Relaxed structures from a DFT study of the reaction SiH4(g) → SiH3* + H* (dissociative adsorption) at the two atoms of one dimer (bare Ge and bare Ge) on clean Si0.75Ge0.25(001)-2×1, strained to the lattice of Si (−1.0%)

They can include metastable forms and reference structures, such as a clean host or a free molecule. Learned potentials proposed many of the starting structures, and made any amorphous part.

A slab (Ge29H36Si84), relaxed in r2SCAN+rVV10 with the first 64 atoms held:
149
Lattice="15.3748 0 0 0 15.3748 0 0 0 25" pbc="T T F"
H 1.922 0.796 6.033
H 5.766 0.796 6.033
H 9.609 0.796 6.033
H 13.453 0.758 6
H 1.922 3.047 6.033
H 5.766 3.047 6.033
H 9.609 3.047 6.033
H 13.453 3.085 6
H 1.922 4.64 6.033
H 5.766 4.64 6.033
H 9.609 4.602 6
H 13.453 4.602 6
H 1.922 6.891 6.033
H 5.766 6.891 6.033
H 9.609 6.929 6
H 13.453 6.929 6
H 1.922 8.446 6
H 5.766 8.483 6.033
H 9.609 8.483 6.033
H 13.453 8.483 6.033
H 5.766 10.735 6.033
H 9.609 10.735 6.033
H 13.453 10.735 6.033
H 1.922 10.773 6
H 1.922 12.327 6.033
H 5.766 12.327 6.033
H 9.609 12.327 6.033
H 13.453 12.327 6.033
H 1.922 14.579 6.033
H 5.766 14.579 6.033
H 9.609 14.579 6.033
H 13.453 14.579 6.033
Si 1.922 1.922 7.009
Si 5.766 1.922 7.009
Si 9.609 1.922 7.009
Ge 13.453 1.922 7.009
Si 1.922 5.766 7.009
Si 5.766 5.766 7.009
Ge 9.609 5.766 7.009
Ge 13.453 5.766 7.009
Ge 1.922 9.609 7.009
Si 5.766 9.609 7.009
Si 9.609 9.609 7.009
Si 13.453 9.609 7.009
Si 1.922 13.453 7.009
Si 5.766 13.453 7.009
Si 9.609 13.453 7.009
Si 13.453 13.453 7.009
Si 0 1.922 8.391
Ge 3.844 1.922 8.391
Si 7.687 1.922 8.391
Si 11.531 1.922 8.391
Ge 0 5.766 8.391
Si 3.844 5.766 8.391
Si 7.687 5.766 8.391
Si 11.531 5.766 8.391
Si 0 9.609 8.391
Si 3.844 9.609 8.391
Si 7.687 9.609 8.391
Si 11.531 9.609 8.391
Ge 0 13.453 8.391
Ge 3.844 13.453 8.391
Si 7.687 13.453 8.391
Si 11.531 13.453 8.391
Si 7.606 3.849 9.743
Si 11.558 3.842 9.738
Si 7.657 11.527 9.745
Si 11.533 11.531 9.737
Si 7.675 0.001 9.761
Ge 11.586 0 9.795
Si 15.357 0.025 9.774
Si 15.322 3.815 9.773
Si 3.84 3.867 9.77
Si 0.021 7.714 9.764
Si 3.895 7.691 9.751
Ge 7.671 7.684 9.796
Ge 11.579 7.686 9.783
Si 3.841 11.51 9.763
Si 15.347 11.508 9.763
Ge 3.907 15.371 9.841
Si 1.963 7.696 11.045
Si 9.596 11.515 11.033
Si 1.908 0.009 11.079
Si 1.888 3.84 11.055
Ge 9.578 3.843 11.055
Si 9.638 7.678 11.118
Si 1.902 11.531 11.056
Si 9.6 15.373 11.081
Si 13.422 3.804 11.197
Si 5.724 3.852 11.193
Si 5.752 7.692 11.225
Ge 13.431 11.535 11.221
Ge 5.744 11.555 11.229
Si 13.508 0.007 11.251
Ge 13.529 7.712 11.266
Si 5.84 15.355 11.261
Si 1.906 1.925 12.399
Si 9.592 1.905 12.431
Si 1.905 5.77 12.378
Si 9.629 5.767 12.448
Si 1.919 9.611 12.395
Si 9.632 9.617 12.403
Si 9.589 13.431 12.367
Si 1.92 13.46 12.392
Si 13.406 1.919 12.635
Si 13.496 13.474 12.646
Ge 5.729 1.937 12.654
Ge 13.459 5.706 12.676
Ge 5.726 5.767 12.66
Ge 5.77 9.588 12.705
Si 13.453 9.639 12.701
Si 5.785 13.474 12.691
Si 3.693 1.827 13.943
Si 11.42 1.828 13.929
Si 0.127 5.641 13.945
Si 3.687 5.876 13.942
Si 11.447 9.495 13.948
Si 0.1 9.738 13.933
Si 7.848 9.76 13.93
Si 0.107 13.334 13.93
Si 7.811 13.339 13.931
Si 3.745 13.598 13.91
Ge 11.456 13.557 13.931
Ge 0.043 2.022 13.963
Ge 7.759 2.041 14.034
Ge 7.794 5.658 13.996
Si 11.442 5.858 13.973
Si 3.706 9.463 13.955
Si 10.567 3.846 14.708
Si 2.821 3.85 14.673
Si 0.949 7.694 14.657
Ge 2.868 11.542 14.736
Si 10.533 11.504 14.671
Si 0.977 15.348 14.699
Si 8.696 15.359 14.68
Ge 8.657 7.741 14.905
Si 10.913 0.027 15.416
Si 3.152 7.672 15.405
Si 0.568 11.536 15.429
Si 8.313 11.545 15.415
Ge 3.265 0.005 15.536
Si 0.622 3.869 15.453
Ge 11.095 7.692 15.591
Ge 8.317 3.858 15.666
H 5.885 8.992 16.49
H 5.945 6.537 16.759
H 7.983 7.825 16.755
Si 6.504 7.839 17.173
H 6.519 8.002 18.643

A slab (Ge29H36Si84), relaxed in r2SCAN+rVV10 with the first 64 atoms held:
149
Lattice="15.3748 0 0 0 15.3748 0 0 0 25" pbc="T T F"
H 1.922 0.796 6.033
H 5.766 0.796 6.033
H 9.609 0.796 6.033
H 13.453 0.758 6
H 1.922 3.047 6.033
H 5.766 3.047 6.033
H 9.609 3.047 6.033
H 13.453 3.085 6
H 1.922 4.64 6.033
H 5.766 4.64 6.033
H 9.609 4.602 6
H 13.453 4.602 6
H 1.922 6.891 6.033
H 5.766 6.891 6.033
H 9.609 6.929 6
H 13.453 6.929 6
H 1.922 8.446 6
H 5.766 8.483 6.033
H 9.609 8.483 6.033
H 13.453 8.483 6.033
H 5.766 10.735 6.033
H 9.609 10.735 6.033
H 13.453 10.735 6.033
H 1.922 10.773 6
H 1.922 12.327 6.033
H 5.766 12.327 6.033
H 9.609 12.327 6.033
H 13.453 12.327 6.033
H 1.922 14.579 6.033
H 5.766 14.579 6.033
H 9.609 14.579 6.033
H 13.453 14.579 6.033
Si 1.922 1.922 7.009
Si 5.766 1.922 7.009
Si 9.609 1.922 7.009
Ge 13.453 1.922 7.009
Si 1.922 5.766 7.009
Si 5.766 5.766 7.009
Ge 9.609 5.766 7.009
Ge 13.453 5.766 7.009
Ge 1.922 9.609 7.009
Si 5.766 9.609 7.009
Si 9.609 9.609 7.009
Si 13.453 9.609 7.009
Si 1.922 13.453 7.009
Si 5.766 13.453 7.009
Si 9.609 13.453 7.009
Si 13.453 13.453 7.009
Si 0 1.922 8.391
Ge 3.844 1.922 8.391
Si 7.687 1.922 8.391
Si 11.531 1.922 8.391
Ge 0 5.766 8.391
Si 3.844 5.766 8.391
Si 7.687 5.766 8.391
Si 11.531 5.766 8.391
Si 0 9.609 8.391
Si 3.844 9.609 8.391
Si 7.687 9.609 8.391
Si 11.531 9.609 8.391
Ge 0 13.453 8.391
Ge 3.844 13.453 8.391
Si 7.687 13.453 8.391
Si 11.531 13.453 8.391
Si 7.607 3.849 9.743
Si 11.558 3.841 9.737
Si 7.657 11.527 9.745
Si 11.532 11.531 9.737
Si 7.675 0.002 9.761
Ge 11.586 0 9.795
Si 15.357 0.025 9.775
Si 15.322 3.815 9.773
Si 3.841 3.867 9.771
Si 0.022 7.714 9.764
Si 3.896 7.691 9.751
Ge 7.671 7.684 9.796
Ge 11.579 7.687 9.783
Si 3.841 11.509 9.764
Si 15.347 11.507 9.763
Ge 3.908 15.372 9.841
Si 1.963 7.696 11.045
Si 9.596 11.516 11.034
Si 1.909 0.009 11.079
Si 9.6 -0.001 11.081
Si 1.888 3.839 11.056
Ge 9.579 3.843 11.055
Si 9.638 7.679 11.117
Si 1.902 11.531 11.056
Si 13.422 3.803 11.196
Si 5.724 3.852 11.193
Si 5.753 7.692 11.226
Ge 13.43 11.535 11.221
Ge 5.744 11.555 11.229
Si 13.508 0.007 11.251
Ge 13.529 7.712 11.265
Si 5.84 15.356 11.261
Si 1.907 1.925 12.4
Si 9.592 1.905 12.432
Si 1.907 5.77 12.378
Si 9.63 5.768 12.446
Si 1.919 9.611 12.394
Si 9.631 9.617 12.404
Si 9.589 13.432 12.366
Si 1.92 13.46 12.391
Si 13.406 1.919 12.634
Si 13.496 13.474 12.646
Ge 5.729 1.937 12.655
Ge 13.458 5.706 12.674
Ge 5.727 5.766 12.661
Ge 5.77 9.588 12.706
Si 13.452 9.64 12.701
Si 5.785 13.474 12.69
Si 3.693 1.828 13.944
Si 11.421 1.824 13.93
Si 0.126 5.641 13.943
Si 3.687 5.874 13.944
Si 0.099 9.739 13.932
Si 7.847 9.76 13.932
Si 0.107 13.336 13.929
Si 7.811 13.341 13.929
Si 3.745 13.599 13.909
Ge 11.455 13.553 13.93
Ge 0.042 2.023 13.963
Ge 7.76 2.044 14.037
Ge 7.797 5.66 13.995
Si 11.442 5.855 13.972
Si 3.705 9.462 13.955
Si 11.446 9.493 13.95
Si 10.571 3.843 14.71
Si 2.819 3.85 14.675
Si 0.946 7.694 14.654
Ge 2.869 11.543 14.734
Si 10.531 11.502 14.672
Si 0.978 15.35 14.7
Si 8.695 15.361 14.68
Ge 8.66 7.742 14.907
Si 10.912 0.024 15.415
Si 3.148 7.672 15.403
Si 0.571 11.537 15.425
Si 8.312 11.547 15.414
Ge 3.265 0.005 15.536
Si 0.619 3.87 15.453
Ge 11.097 7.689 15.592
Ge 8.32 3.86 15.667
H 5.873 8.988 16.471
H 5.923 6.529 16.686
H 7.958 7.816 16.773
Si 6.468 7.82 17.147
H 6.429 7.95 18.621

A slab (Ge29H36Si84), relaxed in r2SCAN+rVV10 with the first 64 atoms held:
149
Lattice="15.3748 0 0 0 15.3748 0 0 0 25" pbc="T T F"
H 1.922 0.796 6.033
H 5.766 0.796 6.033
H 9.609 0.796 6.033
H 13.453 0.758 6
H 1.922 3.047 6.033
H 5.766 3.047 6.033
H 9.609 3.047 6.033
H 13.453 3.085 6
H 1.922 4.64 6.033
H 5.766 4.64 6.033
H 9.609 4.602 6
H 13.453 4.602 6
H 1.922 6.891 6.033
H 5.766 6.891 6.033
H 9.609 6.929 6
H 13.453 6.929 6
H 1.922 8.446 6
H 5.766 8.483 6.033
H 9.609 8.483 6.033
H 13.453 8.483 6.033
H 5.766 10.735 6.033
H 9.609 10.735 6.033
H 13.453 10.735 6.033
H 1.922 10.773 6
H 1.922 12.327 6.033
H 5.766 12.327 6.033
H 9.609 12.327 6.033
H 13.453 12.327 6.033
H 1.922 14.579 6.033
H 5.766 14.579 6.033
H 9.609 14.579 6.033
H 13.453 14.579 6.033
Si 1.922 1.922 7.009
Si 5.766 1.922 7.009
Si 9.609 1.922 7.009
Ge 13.453 1.922 7.009
Si 1.922 5.766 7.009
Si 5.766 5.766 7.009
Ge 9.609 5.766 7.009
Ge 13.453 5.766 7.009
Ge 1.922 9.609 7.009
Si 5.766 9.609 7.009
Si 9.609 9.609 7.009
Si 13.453 9.609 7.009
Si 1.922 13.453 7.009
Si 5.766 13.453 7.009
Si 9.609 13.453 7.009
Si 13.453 13.453 7.009
Si 0 1.922 8.391
Ge 3.844 1.922 8.391
Si 7.687 1.922 8.391
Si 11.531 1.922 8.391
Ge 0 5.766 8.391
Si 3.844 5.766 8.391
Si 7.687 5.766 8.391
Si 11.531 5.766 8.391
Si 0 9.609 8.391
Si 3.844 9.609 8.391
Si 7.687 9.609 8.391
Si 11.531 9.609 8.391
Ge 0 13.453 8.391
Ge 3.844 13.453 8.391
Si 7.687 13.453 8.391
Si 11.531 13.453 8.391
Si 7.608 3.848 9.742
Si 11.559 3.842 9.739
Si 3.898 7.691 9.749
Si 7.658 11.528 9.746
Si 11.529 11.53 9.742
Si 7.674 0.002 9.762
Ge 11.586 0.001 9.796
Si 15.356 0.026 9.779
Si 15.327 3.815 9.774
Si 3.848 3.866 9.77
Si 0.027 7.714 9.765
Ge 7.658 7.684 9.791
Ge 11.568 7.688 9.778
Si 3.85 11.508 9.765
Si 15.352 11.508 9.763
Ge 3.905 15.371 9.841
Si 1.968 7.694 11.048
Si 9.592 11.517 11.044
Si 1.907 0.008 11.083
Si 9.602 0 11.08
Si 1.894 3.834 11.051
Ge 9.579 3.84 11.057
Si 9.627 7.685 11.107
Si 1.908 11.531 11.052
Si 13.425 3.8 11.198
Si 5.729 3.859 11.197
Si 5.746 7.688 11.232
Ge 5.752 11.543 11.238
Ge 13.433 11.542 11.22
Si 13.505 0.01 11.258
Ge 13.52 7.715 11.252
Si 5.837 15.354 11.261
Si 1.906 1.925 12.402
Si 9.588 1.903 12.437
Si 1.922 5.761 12.372
Si 9.565 5.777 12.43
Si 1.929 9.615 12.392
Si 9.565 9.611 12.408
Si 9.588 13.437 12.373
Si 1.92 13.456 12.392
Ge 5.724 1.937 12.649
Si 13.403 1.924 12.648
Ge 13.494 5.718 12.666
Ge 5.761 5.764 12.674
Ge 5.801 9.579 12.72
Si 13.486 9.634 12.691
Si 5.782 13.472 12.687
Si 13.496 13.476 12.655
Si 3.693 1.828 13.946
Si 11.413 1.819 13.944
Si 0.158 5.647 13.948
Si 11.435 5.729 13.914
Si 3.708 5.866 13.934
Si 3.724 9.461 13.946
Si 11.446 9.621 13.892
Si 0.123 9.735 13.942
Si 0.11 13.333 13.933
Si 7.807 13.344 13.93
Si 3.744 13.591 13.91
Ge 11.455 13.577 13.943
Ge 0.045 2.03 13.971
Ge 7.749 2.039 14.037
Ge 7.812 5.805 14.046
Si 7.853 9.607 14.01
Si 10.468 3.789 14.735
Si 2.828 3.853 14.681
Si 1 7.697 14.664
Ge 2.874 11.532 14.738
Si 10.463 11.566 14.693
Si 0.978 15.351 14.7
Si 8.688 15.361 14.685
Ge 10.443 7.686 14.898
Si 10.907 0.031 15.433
Si 3.206 7.667 15.403
Si 0.571 11.537 15.438
Si 8.26 11.519 15.376
Ge 3.264 0.002 15.534
Si 0.624 3.876 15.466
Ge 8.233 3.896 15.643
Ge 8.065 7.757 15.621
H 13.849 7.479 16.222
H 11.512 7.737 16.768
Si 12.817 7.115 17.223
H 12.62 5.651 17.275
H 13.135 7.684 18.551
